Relaxed surfaces of ReCuAgCl6 (R3)

Miller indices refer to the conventional cell with roughly a = 6.3 Å, c = 17.2 Å. A slab's termination, or an adsorbate's site, needn't be the most stable one. Unless it was free, the lattice is the bulk crystal's, which may come from another functional.

A (0001) slab (4 Ag, 24 Cl, 4 Cu and 4 Re atoms), relaxed in r2SCAN+rVV10 with the first 18 atoms held:
36
Lattice="6.3276 0 0 0 10.9597 0 0 0 24.2663" pbc="T T F"
Cl 1.063 2.041 9.991
Cl 4.4 3.538 9.991
Cl 0.865 5.38 9.991
Cl 4.227 7.521 9.991
Cl 1.236 9.018 9.991
Cl 4.028 10.86 9.991
Ag 0 0 11.251
Ag 3.164 5.48 11.251
Cl 2.184 0.158 13.016
Cl 5.099 1.812 13.016
Cl 2.209 3.51 13.016
Cl 5.347 5.638 13.016
Cl 1.935 7.292 13.016
Cl 5.372 8.99 13.016
Cu 0 3.653 13.08
Cu 3.164 9.133 13.08
Re 3.164 1.827 14.445
Re 0 7.306 14.445
Cl 5.363 5.311 7.25
Cl 2.199 10.791 7.25
Cl 5.376 1.982 7.255
Cl 1.921 3.666 7.252
Cl 2.212 7.462 7.255
Cl 5.085 9.146 7.252
Cu 0.007 -0.001 7.529
Cu 3.171 5.479 7.529
Re 0.001 3.652 8.639
Re 3.164 9.132 8.639
Cl 4.33 0.346 15.841
Cl 1.297 1.561 15.842
Cl 3.861 3.583 15.837
Ag 6.324 3.653 15.776
Cl 1.166 5.826 15.841
Cl 4.461 7.041 15.842
Cl 0.697 9.062 15.837
Ag 3.16 9.133 15.776

A (0001) slab with CO added as an adsorbate (4 Ag, 1 C, 24 Cl, 4 Cu, 1 O and 4 Re atoms), relaxed in r2SCAN+rVV10 with the first 18 atoms held:
38
Lattice="6.3276 0 0 0 10.9597 0 0 0 24.2663" pbc="T T F"
Cl 4.33 0.346 7.176
Cl 1.297 1.561 7.174
Cl 3.861 3.583 7.18
Ag 6.324 3.653 7.24
Cl 1.166 5.826 7.176
Cl 4.461 7.041 7.174
Cl 0.697 9.062 7.18
Ag 3.16 9.133 7.24
Re 3.164 1.827 8.572
Re 0 7.306 8.572
Cu 0 3.653 9.936
Cu 3.164 9.133 9.936
Cl 2.184 0.158 10.001
Cl 5.099 1.812 10.001
Cl 2.209 3.51 10.001
Cl 5.347 5.638 10.001
Cl 1.935 7.292 10.001
Cl 5.372 8.99 10.001
Ag 6.309 10.948 12.763
Ag 3.178 5.467 12.918
Cl 1.173 2.144 13.022
Cl 4.469 3.368 13.028
Cl 0.712 5.393 12.963
Cl 4.342 7.642 12.994
Cl 1.289 8.86 12.992
Cl 3.854 10.893 13.059
Re 0.021 3.667 14.397
Re 3.158 9.09 14.407
Cu 6.301 10.946 15.566
Cl 1.996 3.711 15.729
Cl 5.354 5.355 15.738
Cl 2.209 7.349 15.706
Cl 5.45 2.009 15.843
Cl 5.053 9.137 15.83
Cl 2.155 10.701 15.837
Cu 3.209 5.471 16.614
C 3.227 5.484 18.43
O 3.24 5.494 19.562

A (0001) slab (4 Ag, 24 Cl, 4 Cu and 4 Re atoms), relaxed in r2SCAN+rVV10 with the first 18 atoms held:
36
Lattice="6.3276 0 0 0 10.9597 0 0 0 24.2663" pbc="T T F"
Cl 4.33 0.346 7.176
Cl 1.297 1.561 7.174
Cl 3.861 3.583 7.18
Ag 6.324 3.653 7.24
Cl 1.166 5.826 7.176
Cl 4.461 7.041 7.174
Cl 0.697 9.062 7.18
Ag 3.16 9.133 7.24
Re 3.164 1.827 8.572
Re 0 7.306 8.572
Cu 0 3.653 9.936
Cu 3.164 9.133 9.936
Cl 2.184 0.158 10.001
Cl 5.099 1.812 10.001
Cl 2.209 3.51 10.001
Cl 5.347 5.638 10.001
Cl 1.935 7.292 10.001
Cl 5.372 8.99 10.001
Ag 3.179 5.471 12.702
Ag 6.32 10.922 12.763
Cl 1.169 2.129 12.993
Cl 4.457 3.371 12.999
Cl 0.721 5.382 12.983
Cl 4.352 7.627 12.995
Cl 1.302 8.841 12.994
Cl 3.867 10.877 13.009
Re 0.015 3.63 14.395
Re 3.173 9.103 14.403
Cu 3.206 5.44 15.521
Cu 0.013 10.93 15.559
Cl 5.414 1.963 15.791
Cl 1.93 3.661 15.783
Cl 5.385 5.291 15.787
Cl 2.25 7.417 15.776
Cl 5.083 9.139 15.802
Cl 2.198 10.746 15.803

A (0001) slab with CO added as an adsorbate (4 Ag, 1 C, 24 Cl, 4 Cu, 1 O and 4 Re atoms), relaxed in HSE06+D4 with the first 18 atoms held:
38
Lattice="6.3276 0 0 0 10.9597 0 0 0 24.2663" pbc="T T F"
Cl 4.33 0.346 7.176
Cl 1.297 1.561 7.174
Cl 3.861 3.583 7.18
Ag 6.324 3.653 7.24
Cl 1.166 5.826 7.176
Cl 4.461 7.041 7.174
Cl 0.697 9.062 7.18
Ag 3.16 9.133 7.24
Re 3.164 1.827 8.572
Re 0 7.306 8.572
Cu 0 3.653 9.936
Cu 3.164 9.133 9.936
Cl 2.184 0.158 10.001
Cl 5.099 1.812 10.001
Cl 2.209 3.51 10.001
Cl 5.347 5.638 10.001
Cl 1.935 7.292 10.001
Cl 5.372 8.99 10.001
Ag 3.126 5.462 12.656
Ag 0.008 10.94 12.875
Cl 1.153 2.169 13.041
Cl 3.867 10.845 13.014
Cl 4.44 3.389 13.054
Cl 0.688 5.408 13.127
Cl 4.315 7.602 13.093
Cl 1.295 8.839 13.086
Re 6.306 3.612 14.461
Re 3.17 9.134 14.453
Cu 3.112 5.465 15.668
Cl 5.346 1.888 15.75
Cl 5.127 9.158 15.783
Cl 2.203 10.828 15.781
Cl 1.864 3.623 15.878
Cl 5.324 5.215 15.892
Cl 2.25 7.509 15.904
Cu 0.028 10.943 16.634
C 0.04 10.946 18.49
O 0.041 10.945 19.614
